Relaxed structures from a DFT study of an O vacancy in a stack of amorphous HfO2 between TiN(111) electrodes with 5.2 more O per nm²

They can include metastable forms and reference structures, such as a clean host or a free molecule. Learned potentials proposed many of the starting structures, and made any amorphous part.

A periodic cell (Hf53N45O118Ti60), relaxed in r2SCAN:
276
Lattice="10.79 0 0 0.415 10.782 0 -0.3295 0.1799 26.0816" pbc="T T T"
Ti 8.002 1.757 0.047
Ti 8.879 4.63 0.012
Ti 7.574 9.728 0.05
Ti 5.881 3.927 0.081
Ti 6.68 6.773 0.061
Ti 4.713 8.948 0.062
N 8.44 0.088 1.136
N 0.51 0.795 1.13
N 3.392 1.509 1.114
N 6.313 2.222 1.13
N 1.328 3.687 1.092
N 4.205 4.418 1.091
N 7.168 5.099 1.136
N 10.062 5.839 1.141
N 2.18 6.568 1.093
N 7.97 7.999 1.125
N 10.88 8.701 1.09
N 3 9.464 1.091
N 9.224 2.968 1.151
N 5.066 7.279 1.177
N 5.928 10.17 1.16
Ti 6.738 0.572 2.336
Ti 9.647 1.275 2.308
Ti 1.741 1.994 2.309
Ti 4.659 2.717 2.306
Ti 7.556 3.433 2.331
Ti 10.472 4.172 2.318
Ti 2.582 4.884 2.284
Ti 5.467 5.598 2.319
Ti 8.396 6.308 2.316
Ti 0.507 7.046 2.282
Ti 3.416 7.748 2.302
Ti 6.327 8.468 2.336
Ti 9.24 9.197 2.321
Ti 1.344 9.92 2.314
Ti 4.243 10.64 2.308
N 2.165 0.331 3.572
N 5.071 1.046 3.582
N 7.989 1.761 3.591
N 0.096 2.478 3.577
N 2.99 3.196 3.556
N 5.904 3.911 3.576
N 8.819 4.623 3.585
N 0.923 5.356 3.562
N 3.823 6.081 3.566
N 6.74 6.786 3.582
N 9.643 7.508 3.567
N 1.756 8.24 3.557
N 4.652 8.97 3.578
N 7.572 9.669 3.591
N 10.476 10.389 3.58
Ti 6.307 2.232 4.846
Ti 1.344 3.666 4.85
Ti 4.239 4.39 4.797
Ti 7.174 5.114 4.835
Ti 10.045 5.823 4.836
Ti 2.166 6.552 4.795
Ti 5.072 7.293 4.844
Ti 7.986 7.983 4.824
Ti 10.892 8.71 4.846
Ti 2.997 9.437 4.843
Ti 5.902 10.164 4.849
Ti 8.411 0.099 4.86
Ti 0.496 0.804 4.851
Ti 3.407 1.509 4.855
Ti 9.237 2.929 4.861
N 6.757 0.559 6.041
N 4.654 2.699 6.016
N 7.576 3.433 6.046
N 2.566 4.868 5.962
N 5.504 5.613 5.989
N 8.388 6.286 6.012
N 0.503 7.042 5.993
N 3.425 7.759 6.019
N 6.328 8.466 6.045
N 9.244 9.197 6.016
N 9.633 1.274 6.069
N 1.745 2.006 6.062
N 10.482 4.144 6.073
N 1.304 9.888 6.059
N 4.25 10.648 6.057
Ti 2.156 0.299 7.133
Ti 3.046 3.264 7.136
Ti 5.836 3.939 7.132
Ti 0.949 5.415 7.127
Ti 3.802 6 7.073
Ti 9.608 7.488 7.066
Ti 1.802 8.173 7.145
Ti 7.565 9.623 7.116
Ti 5.151 1.035 7.191
Ti 7.944 1.82 7.185
Ti 0.069 2.453 7.198
Ti 8.82 4.661 7.218
Ti 6.763 6.755 7.192
Ti 4.656 8.986 7.18
Ti 10.456 10.393 7.207
O 1.372 3.717 8.318
O 5.041 7.239 8.287
O 3.404 1.527 8.367
O 6.339 2.398 8.41
O 4.243 4.467 8.359
O 7.13 5.03 8.418
O 10.05 5.938 8.423
O 2.865 9.446 8.417
O 6.073 10.062 8.422
O 9.206 2.766 8.54
O 10.933 8.653 8.502
O 2.327 6.356 8.614
O 8.095 8.086 8.577
O 0.362 0.659 8.741
O 8.856 10.679 9.349
Hf 4.032 6.692 9.892
Hf 9.836 7.472 9.863
Hf 1.473 9.853 9.913
Hf 6.764 3.785 10.028
Hf 1.317 4.584 10.089
Hf 7.252 9.55 10.102
Hf 9.527 1.57 10.222
Hf 3.628 1.46 10.264
O 0.015 3.204 10.664
O 5.348 5.303 10.736
O 5.185 0.136 10.842
O 7.655 2.106 10.816
O 0.262 6.165 10.826
O 2.893 8.071 10.828
O 5.599 8.158 10.84
O 5.088 2.725 10.86
O 3.068 10.646 10.903
O 2.496 3.008 11.115
O 8.157 5.092 11.146
O 0.32 8.671 11.102
O 8.397 8.018 11.211
O 2.763 5.566 11.358
O 0.194 0.575 11.481
Hf 4.407 9.35 11.937
O 7.815 10.365 12.006
Hf 6.258 1.389 12.199
Hf 4.126 4.114 12.164
Hf 6.68 6.089 12.193
Hf 1.42 7.185 12.181
O 9.452 2.468 12.628
Hf 0.83 2.773 12.61
Hf 9.032 4.468 12.969
O 0.283 4.645 12.952
O 2.438 9 13
Hf 8.778 8.907 13.106
O 2.292 1.225 13.224
O 4.798 2.553 13.434
O 5.18 5.34 13.397
O 10.536 7.721 13.434
Hf 1.236 10.622 13.392
O 5.279 10.672 13.362
O 4.764 8.04 13.509
O 7.394 7.449 13.576
O 2.629 3.871 13.77
O 10.022 10.453 13.779
O 6.954 1.482 14.173
O 2.013 6.649 14.171
O 0.28 1.723 14.44
Hf 6.309 3.774 14.42
Hf 9.073 1.524 14.516
O 8.426 3.481 14.704
Hf 3.212 2.135 14.816
O 9.314 5.719 14.802
Hf 3.239 8.278 14.837
O 7.792 9.621 14.907
Hf 6.121 10.847 15.136
Hf 6.167 7.404 15.18
O 2.01 9.938 15.227
Hf 0.085 6.791 15.323
Hf 2.867 5.051 15.535
O 4.583 3.884 15.665
O 6.646 5.509 15.66
O 4.234 6.679 15.671
O 5.106 9.13 15.799
O 4.241 1.027 16.128
O 10.254 8.588 16.118
O 0.98 5.148 16.269
O 2.328 2.887 16.421
Hf 8.529 4.695 16.442
O 8.776 1.051 16.505
O 1.858 7.535 16.526
O 6.976 3.232 16.719
Hf 8.702 9.745 16.849
O 7.239 8.112 16.939
Hf 1.229 9.439 17.025
O 9.893 3.383 17.297
O 6.87 10.791 17.276
O 9.773 6.148 17.405
Hf 5.462 4.72 17.539
O 3.381 5.161 17.574
O 1.571 0.498 17.676
O 3.378 9.071 17.739
O 10.428 10.346 17.928
O 7.359 5.385 17.979
Hf 5.44 9.226 17.96
Hf 10.52 1.562 18.062
Hf 3.154 1.895 18.136
Hf 7.129 1.861 18.233
Hf 3.024 7.054 18.239
O 5.142 2.8 18.286
Hf 0.402 4.75 18.268
O 5.106 7.119 18.26
Hf 8.252 7.083 18.578
O 8.586 9.147 18.843
O 1.07 2.852 19.004
O 1.208 8.695 18.998
O 4.555 10.87 18.994
O 8.977 1.652 19.329
O 1.594 6.005 19.379
Hf 2.654 10.162 19.565
O 7.229 3.406 19.744
O 5.113 5.051 19.752
O 6.248 1.125 19.911
O 9.851 4.676 19.865
O 5.957 8.866 19.914
O 3.385 2.762 20.01
Hf 10.286 9.452 19.956
O 0.48 0.362 20.088
O 3.426 7.85 20.157
O 7.481 6.629 20.323
Hf 5.323 3.083 20.46
Hf 5.368 6.871 20.561
Hf 1.762 1.937 20.909
Hf 8.863 3.151 20.87
Hf 5.565 10.617 20.987
Hf 9.465 6.349 21.159
O 0.065 7.86 21.191
Hf 1.923 6.813 21.267
O 3.221 10.837 21.494
O -0.093 2.631 21.86
O 4.916 1.613 22.019
O 3.652 6.052 21.986
O 10.068 10.21 22.005
O 8.497 4.734 22.175
O 0.595 5.533 22.174
O 7.299 10.248 22.2
O 7.758 2.11 22.362
O 2.494 3.337 22.437
O 5.609 4.069 22.408
O 6.216 6.833 22.469
O 5.044 9.139 22.465
O 8.842 7.658 22.622
O 1.874 8.427 22.559
Hf 8.452 0.434 23.226
Hf 7.038 8.525 23.197
Hf 0.676 3.812 23.344
Hf 10.692 8.586 23.257
Hf 3.766 4.642 23.378
Hf 7.077 5.285 23.447
Hf 3.339 9.534 23.352
Hf 5.953 2.268 23.55
O 8.885 9.451 24.498
O 2.189 5.008 24.649
O 0.956 9.954 24.619
O 6.586 0.706 24.689
O 4.357 2.957 24.71
O 7.15 3.625 24.744
O 5.166 5.627 24.713
O 9.298 1.418 24.805
O 1.312 2.317 24.767
O 10.135 4.323 24.81
O 7.945 6.488 24.824
O 0.135 7.269 24.789
O 3.225 8.058 24.811
O 3.896 10.809 24.81
O 6.084 8.652 24.936
Ti 1.784 0.571 25.996
Ti 0.57 5.593 26.041
Ti 3.525 6.351 26.046
Ti 4.711 1.206 26.07
Ti 10.53 2.627 26.072
Ti 2.644 3.33 26.065
Ti 9.282 7.629 26.075
Ti 1.449 8.431 26.052
Ti 10.214 10.569 26.06

A periodic cell (Hf53N45O117Ti60, net moment 0.2 μB), relaxed in HSE06:
275
Lattice="10.79 0 0 0.415 10.782 0 -0.3295 0.1799 26.0816" pbc="T T T"
Ti 0.109 2.39 0.032
Ti 3.005 3.119 -0.002
Ti 8.957 4.668 0.03
Ti 9.618 7.314 0.007
Ti 7.617 9.743 0.028
Ti 8.007 1.708 0.074
Ti 5.885 3.859 0.112
Ti 6.65 6.75 0.069
Ti 4.75 8.857 0.088
N 8.46 0.052 1.146
N 3.421 1.464 1.123
N 6.346 2.169 1.139
N 9.249 2.967 1.138
N 1.334 3.673 1.103
N 4.229 4.39 1.095
N 7.194 5.068 1.139
N 2.22 6.514 1.09
N 8.012 7.953 1.131
N 10.882 8.683 1.089
N 3.023 9.423 1.105
N 0.551 0.761 1.173
N 10.097 5.796 1.229
N 5.089 7.252 1.234
N 5.946 10.125 1.177
Ti 0.531 7.029 2.249
Ti 9.695 1.235 2.258
Ti 1.774 1.984 2.285
Ti 4.756 2.688 2.315
Ti 7.561 3.367 2.305
Ti 2.63 4.825 2.291
Ti 5.472 5.6 2.314
Ti 8.466 6.254 2.33
Ti 3.472 7.727 2.324
Ti 6.361 8.414 2.309
Ti 9.276 9.186 2.342
Ti 4.248 10.592 2.305
Ti 6.715 0.592 2.384
Ti 10.495 4.167 2.355
Ti 1.393 9.94 2.362
N 3.019 3.166 3.539
N 1.791 8.208 3.541
N 2.208 0.305 3.563
N 5.104 1.006 3.58
N 8.022 1.729 3.576
N 0.133 2.45 3.563
N 5.935 3.883 3.568
N 8.849 4.587 3.579
N 0.957 5.324 3.564
N 3.852 6.054 3.571
N 6.774 6.756 3.57
N 9.675 7.475 3.562
N 4.693 8.932 3.579
N 7.608 9.639 3.552
N 10.516 10.348 3.561
Ti 8.487 0.066 4.822
Ti 0.53 0.756 4.788
Ti 3.488 1.477 4.767
Ti 9.256 2.884 4.822
Ti 4.235 4.359 4.779
Ti 7.219 5.062 4.813
Ti 10.071 5.812 4.844
Ti 2.189 6.477 4.78
Ti 5.121 7.27 4.846
Ti 7.994 7.97 4.801
Ti 10.939 8.631 4.822
Ti 5.962 10.089 4.812
Ti 6.339 2.196 4.861
Ti 1.395 3.638 4.873
Ti 3.002 9.415 4.872
N 2.609 4.841 5.936
N 6.816 0.508 6.006
N 9.695 1.255 6.039
N 1.798 1.949 6.015
N 4.664 2.678 5.974
N 7.637 3.403 6.002
N 10.533 4.139 6.016
N 5.538 5.572 5.968
N 8.427 6.256 5.993
N 0.572 7.001 5.987
N 3.456 7.702 6.015
N 6.377 8.439 5.997
N 9.277 9.167 5.971
N 1.326 9.875 5.993
N 4.302 10.613 6.021
Ti 5.897 3.877 7.048
Ti 9.669 7.47 7.022
Ti 2.19 0.261 7.099
Ti 5.184 1.008 7.149
Ti 7.993 1.801 7.124
Ti 3.067 3.247 7.096
Ti 1.024 5.374 7.106
Ti 3.839 5.916 7.076
Ti 6.818 6.773 7.136
Ti 1.835 8.218 7.098
Ti 4.751 8.936 7.133
Ti 7.582 9.58 7.071
Ti 10.544 10.345 7.092
Ti 0.104 2.449 7.193
Ti 8.884 4.58 7.202
O 5.088 7.189 8.245
O 3.452 1.506 8.287
O 1.383 3.637 8.322
O 4.31 4.351 8.275
O 7.145 5.002 8.321
O 6.425 2.353 8.4
O 10.089 5.924 8.38
O 10.935 8.633 8.438
O 2.881 9.46 8.366
O 6.132 10.043 8.392
O 9.227 2.755 8.505
O 8.143 8.095 8.529
O 2.424 6.365 8.589
O 0.355 0.622 8.667
O 8.765 10.762 9.599
Hf 9.81 7.443 9.843
Hf 6.846 3.803 9.928
Hf 4.078 6.855 9.923
Hf 1.507 9.842 9.958
Hf 9.65 1.472 10.113
Hf 1.342 4.638 10.111
Hf 7.211 9.581 10.143
Hf 3.749 1.559 10.178
O 5.465 5.382 10.66
O 5.235 0.233 10.839
O 0.282 6.182 10.843
O 2.82 8.222 10.776
O 5.47 8.296 10.772
O 5.258 2.78 10.874
O 10.689 3.271 10.873
O 8.215 5.071 10.915
O 3.088 10.841 10.86
O 0.24 8.643 10.984
O 8.015 2.322 11.139
O 2.662 3.071 11.059
O 8.32 7.97 11.198
O 2.881 5.699 11.301
O 0.124 0.382 11.351
Hf 4.345 9.521 11.95
Hf 4.247 4.25 12.083
Hf 6.905 6.139 12.103
Hf 1.378 7.33 12.149
O 7.708 10.348 12.088
Hf 6.291 1.443 12.308
Hf 8.916 3.953 12.527
Hf 1.049 3.282 12.669
O 2.316 9.213 12.919
O 10.652 4.777 13.213
Hf 8.711 8.969 13.184
O 10.217 2.14 13.298
O 5.363 5.425 13.293
O 4.838 2.696 13.396
O 10.51 7.877 13.395
O 4.691 8.211 13.446
O 5.195 10.868 13.374
O 1.981 1.551 13.537
O 7.309 7.514 13.52
Hf 1.044 10.861 13.47
O 2.693 4.112 13.71
O 9.841 10.572 13.908
O 1.985 6.753 14.074
O 6.936 1.472 14.312
Hf 6.357 3.876 14.42
O 8.457 3.586 14.629
Hf 3.181 8.375 14.766
Hf 9.053 1.612 14.853
Hf 3.307 2.314 14.899
O 7.652 9.526 14.967
O 9.04 6.199 15.187
Hf 10.804 6.892 15.246
Hf 6.17 7.477 15.175
O 2.02 10.011 15.161
Hf 6.055 10.853 15.206
Hf 2.819 5.229 15.53
O 4.526 3.972 15.619
O 4.215 6.755 15.559
O 6.553 5.565 15.671
O 5.028 9.156 15.801
O 10.184 8.639 16.136
O 4.191 1.086 16.154
O 0.902 5.271 16.235
O 2.276 2.964 16.424
O 1.835 7.634 16.436
Hf 8.472 4.822 16.48
O 8.424 1.067 16.743
O 6.91 3.312 16.692
Hf 1.147 9.575 16.928
Hf 8.618 9.738 16.929
O 7.136 8.123 17.03
O 9.858 3.436 17.193
O 6.726 10.747 17.305
Hf 5.39 4.769 17.547
O 3.31 5.27 17.53
O 1.548 0.499 17.743
O 9.716 6.098 17.691
Hf 10.471 1.582 17.843
O 3.332 9.112 17.757
O 7.254 5.445 17.997
Hf 5.37 9.213 17.991
O 10.359 10.376 17.989
Hf 3.07 1.906 18.191
Hf 7.08 1.893 18.228
Hf 2.886 7.142 18.248
O 5.071 2.844 18.289
Hf 0.366 4.74 18.257
O 4.981 7.126 18.303
Hf 8.182 7.101 18.667
O 1.153 8.683 18.907
O 8.535 9.153 18.891
O 1.033 2.808 18.964
O 4.504 10.875 19.049
O 8.959 1.738 19.269
O 1.548 5.999 19.403
Hf 2.602 10.131 19.571
O 7.18 3.426 19.771
O 5.044 5.047 19.762
O 6.203 1.142 19.916
O 9.875 4.637 19.936
Hf 10.28 9.42 19.948
O 5.896 8.851 19.957
O 3.331 2.737 20.057
O 0.482 0.24 20.245
O 3.336 7.873 20.197
Hf 5.279 3.088 20.45
O 7.412 6.591 20.391
Hf 5.298 6.857 20.573
Hf 8.857 3.113 20.822
Hf 1.697 1.885 20.909
Hf 5.516 10.629 20.992
Hf 9.441 6.325 21.192
O 0.074 7.83 21.218
Hf 1.899 6.767 21.297
O 3.236 10.824 21.535
O -0.124 2.595 21.908
O 4.917 1.629 22.034
O 3.642 6.018 22
O 10.047 10.155 22.057
O 8.479 4.71 22.198
O 0.574 5.514 22.244
O 7.294 10.249 22.221
O 7.772 2.087 22.389
O 5.606 4.066 22.442
O 2.469 3.335 22.478
O 6.164 6.828 22.516
O 5.03 9.166 22.522
O 1.877 8.362 22.622
O 8.828 7.621 22.676
Hf 8.455 0.411 23.245
Hf 7.009 8.522 23.181
Hf 0.662 3.78 23.35
Hf 10.688 8.559 23.263
Hf 3.752 4.615 23.405
Hf 7.075 5.278 23.441
Hf 3.3 9.558 23.364
Hf 5.985 2.264 23.536
O 8.918 9.45 24.538
O 1.02 9.941 24.602
O 6.605 0.711 24.682
O 4.391 2.938 24.71
O 2.218 4.981 24.706
O 1.338 2.296 24.818
O 7.141 3.631 24.765
O 5.15 5.615 24.773
O 0.156 7.269 24.845
O 3.248 8.048 24.847
O 9.314 1.379 24.853
O 10.16 4.29 24.856
O 7.955 6.424 24.872
O 3.906 10.761 24.879
O 6.135 8.633 24.966
Ti 1.737 0.499 26.009
Ti 4.774 1.174 26.066
Ti 0.508 5.575 26.073
Ti 3.588 6.386 26.066
Ti 1.478 8.425 26.072
Ti 10.312 10.535 26.05

A periodic cell (Hf53N45O117Ti60, net moment 1.7 μB), relaxed in HSE06:
275
Lattice="10.79 0 0 0.415 10.782 0 -0.3295 0.1799 26.0816" pbc="T T T"
Ti 10.841 2.423 0.041
Ti 8.889 4.699 0.021
Ti 0.81 5.425 0.001
Ti 7.987 1.748 0.09
Ti 5.832 3.88 0.107
Ti 6.59 6.765 0.059
Ti 4.725 8.918 0.099
Ti 7.532 9.765 0.059
N 8.416 0.082 1.145
N 3.377 1.493 1.128
N 6.303 2.205 1.137
N 9.202 2.997 1.145
N 1.292 3.701 1.099
N 4.177 4.415 1.106
N 7.152 5.089 1.136
N 2.167 6.539 1.09
N 7.96 7.987 1.132
N 10.835 8.708 1.094
N 2.965 9.457 1.103
N 0.5 0.8 1.174
N 10.05 5.833 1.211
N 5.039 7.295 1.232
N 5.893 10.155 1.195
Ti 6.656 0.592 2.346
Ti 9.64 1.268 2.277
Ti 1.745 2.011 2.276
Ti 4.714 2.732 2.329
Ti 7.538 3.391 2.335
Ti 10.425 4.185 2.325
Ti 2.578 4.862 2.296
Ti 5.433 5.617 2.291
Ti 8.421 6.3 2.325
Ti 0.478 7.065 2.252
Ti 3.397 7.745 2.287
Ti 6.313 8.45 2.344
Ti 4.242 10.61 2.309
Ti 9.219 9.227 2.357
Ti 1.338 9.991 2.378
N 2.973 3.195 3.531
N 0.889 5.359 3.545
N 1.728 8.254 3.532
N 2.15 0.336 3.568
N 5.055 1.054 3.607
N 7.958 1.762 3.586
N 0.071 2.478 3.554
N 5.887 3.917 3.584
N 8.776 4.632 3.59
N 3.806 6.086 3.565
N 6.72 6.793 3.583
N 9.61 7.512 3.568
N 4.643 8.975 3.573
N 7.547 9.667 3.581
N 10.452 10.383 3.562
Ti 8.396 0.116 4.773
Ti 0.446 0.779 4.815
Ti 3.361 1.506 4.801
Ti 1.321 3.662 4.816
Ti 4.188 4.368 4.792
Ti 7.12 5.181 4.809
Ti 10.009 5.818 4.818
Ti 2.123 6.568 4.775
Ti 5.009 7.311 4.825
Ti 10.872 8.699 4.83
Ti 3.012 9.427 4.829
Ti 6.291 2.258 4.905
Ti 9.207 2.956 4.864
Ti 7.966 7.955 4.865
Ti 5.92 10.187 4.855
N 2.548 4.868 5.89
N 6.756 0.568 6.013
N 9.605 1.301 6.018
N 1.75 2.029 5.998
N 4.62 2.701 6.005
N 7.556 3.444 6.025
N 10.449 4.163 6.005
N 5.495 5.598 5.994
N 8.382 6.268 5.996
N 0.466 7.045 5.966
N 3.384 7.774 5.957
N 6.31 8.476 6.047
N 9.204 9.21 5.958
N 1.27 9.901 6.008
N 4.254 10.616 6.032
Ti 3.774 6.055 6.946
Ti 0.945 5.377 6.996
Ti 2.13 0.325 7.071
Ti 0.093 2.477 7.098
Ti 3.033 3.301 7.111
Ti 9.576 7.521 7.053
Ti 1.77 8.23 7.065
Ti 7.57 9.685 7.12
Ti 5.1 1.034 7.164
Ti 7.94 1.727 7.215
Ti 5.862 3.904 7.156
Ti 8.743 4.616 7.177
Ti 6.784 6.776 7.218
Ti 4.604 8.937 7.213
Ti 10.334 10.43 7.174
O 3.35 1.544 8.323
O 1.325 3.703 8.273
O 4.126 4.535 8.338
O 4.921 7.242 8.348
O 6.361 2.442 8.428
O 10.871 8.765 8.405
O 2.849 9.453 8.373
O 6.067 10.072 8.412
O 9.256 2.859 8.475
O 7.103 5.036 8.476
O 10.162 5.84 8.53
O 2.114 6.389 8.465
O 0.356 0.756 8.581
O 8.117 8.128 8.592
O 8.363 0.115 9.042
Hf 3.785 6.266 9.664
Hf 0.708 4.772 9.846
Hf 9.902 7.565 9.822
Hf 1.45 9.992 9.801
Hf 9.536 1.538 10.054
Hf 7.272 9.605 10.119
Hf 3.698 1.37 10.208
Hf 6.811 3.869 10.171
O 5.169 5.199 10.742
O 5.184 2.628 10.807
O 10.73 3.22 10.815
O 0.757 8.436 10.799
O 3.122 10.524 10.832
O 5.237 0.103 10.864
O 7.861 2.261 10.991
O 6.027 8.245 11.039
O 2.31 5.271 11.128
O 10.674 6.187 11.107
O 3.378 7.605 11.119
O 8.769 8.46 11.136
O -0.022 0.319 11.245
O 2.612 2.671 11.264
O 7.847 5.432 11.26
Hf 4.492 9.293 11.904
O 7.867 10.508 12.003
Hf 4.095 3.9 12.128
Hf 1.527 7.127 12.127
Hf 6.29 1.409 12.243
Hf 6.15 6.314 12.239
Hf 0.979 3.138 12.649
O 2.517 9.048 12.947
Hf 8.824 5.34 13.14
Hf 8.818 9.04 13.117
O 10.775 4.728 13.275
O 10.41 1.932 13.383
O 4.834 5.279 13.405
O 7.65 7.305 13.377
O 10.601 7.846 13.397
O 5.266 10.618 13.374
O 4.772 2.473 13.476
O 5.021 7.924 13.46
Hf 1.102 10.749 13.533
O 2.024 1.406 13.555
O 2.587 3.928 13.78
O 9.874 10.54 14.007
O 2.097 6.69 14.104
O 7.011 1.48 14.237
Hf 6.272 3.891 14.351
O 8.443 3.706 14.484
Hf 9.075 1.686 14.806
Hf 3.337 8.334 14.777
O 7.64 9.407 14.885
Hf 3.221 2.219 14.976
O 9.146 6.114 15.041
Hf 6.364 7.495 15.172
O 2.121 9.943 15.157
Hf 6.106 10.859 15.159
Hf 0.184 6.884 15.298
Hf 2.974 5.211 15.474
O 4.541 3.879 15.666
O 6.578 5.546 15.686
O 4.323 6.761 15.652
O 5.127 9.117 15.775
O 10.261 8.593 16.144
O 4.227 1.003 16.152
O 1.043 5.263 16.231
O 1.921 7.641 16.405
O 2.246 2.86 16.538
Hf 8.483 4.765 16.472
O 8.476 1.045 16.687
O 6.995 3.272 16.699
Hf 1.227 9.571 16.936
Hf 8.7 9.732 16.893
O 7.248 8.092 17.006
O 9.918 3.415 17.081
O 6.799 10.708 17.274
O 3.387 5.242 17.515
O 9.778 6.087 17.542
Hf 5.443 4.74 17.575
O 3.4 9.096 17.743
O 1.606 0.474 17.77
Hf 10.539 1.577 17.796
O 7.331 5.415 17.995
Hf 5.431 9.214 17.988
O 10.418 10.378 17.965
Hf 7.131 1.849 18.231
Hf 3.116 1.881 18.238
Hf 0.431 4.717 18.232
Hf 2.973 7.115 18.224
O 5.12 2.809 18.296
O 5.062 7.12 18.312
Hf 8.27 7.081 18.64
O 8.602 9.142 18.85
O 1.208 8.672 18.891
O 1.039 2.8 18.985
O 4.552 10.854 19.055
O 9.018 1.748 19.22
O 1.598 5.983 19.36
Hf 2.653 10.108 19.588
O 7.217 3.4 19.756
O 5.103 5.034 19.753
O 6.26 1.106 19.917
O 9.884 4.647 19.864
O 5.951 8.85 19.944
Hf 10.332 9.417 19.938
O 3.362 2.749 20.08
O 3.385 7.855 20.174
O 0.534 0.208 20.265
O 7.47 6.6 20.356
Hf 5.324 3.067 20.457
Hf 5.358 6.858 20.564
Hf 8.897 3.111 20.805
Hf 1.731 1.874 20.937
Hf 5.56 10.606 21.013
Hf 9.485 6.324 21.183
O 0.114 7.837 21.197
Hf 1.933 6.761 21.274
O 3.279 10.808 21.541
O -0.105 2.597 21.894
O 4.947 1.619 22.025
O 3.663 6.01 21.984
O 10.048 10.156 22.038
O 8.51 4.706 22.17
O 0.589 5.511 22.2
O 7.301 10.233 22.249
O 7.778 2.086 22.374
O 5.615 4.064 22.432
O 2.464 3.322 22.486
O 6.213 6.821 22.493
O 5.06 9.127 22.507
O 1.905 8.351 22.608
O 8.868 7.619 22.65
Hf 8.461 0.408 23.238
Hf 7.053 8.502 23.228
Hf 10.715 8.568 23.255
Hf 0.658 3.79 23.366
Hf 3.752 4.619 23.408
Hf 7.095 5.265 23.423
Hf 3.342 9.526 23.365
Hf 5.987 2.27 23.546
O 8.866 9.447 24.52
O 0.969 9.945 24.583
O 6.562 0.73 24.713
O 4.372 2.942 24.695
O 2.177 4.99 24.671
O 9.274 1.396 24.849
O 1.294 2.313 24.826
O 7.13 3.641 24.763
O 10.125 4.318 24.846
O 5.133 5.623 24.753
O 7.905 6.481 24.836
O 0.119 7.281 24.838
O 3.217 8.063 24.865
O 3.881 10.779 24.856
O 6.081 8.653 24.963
Ti 1.69 0.498 25.99
Ti 4.708 1.192 26.072
Ti 2.653 3.338 26.072
Ti 3.552 6.382 26.056
Ti 9.228 7.535 26.077
Ti 1.423 8.439 26.071
Ti 10.263 10.553 26.053
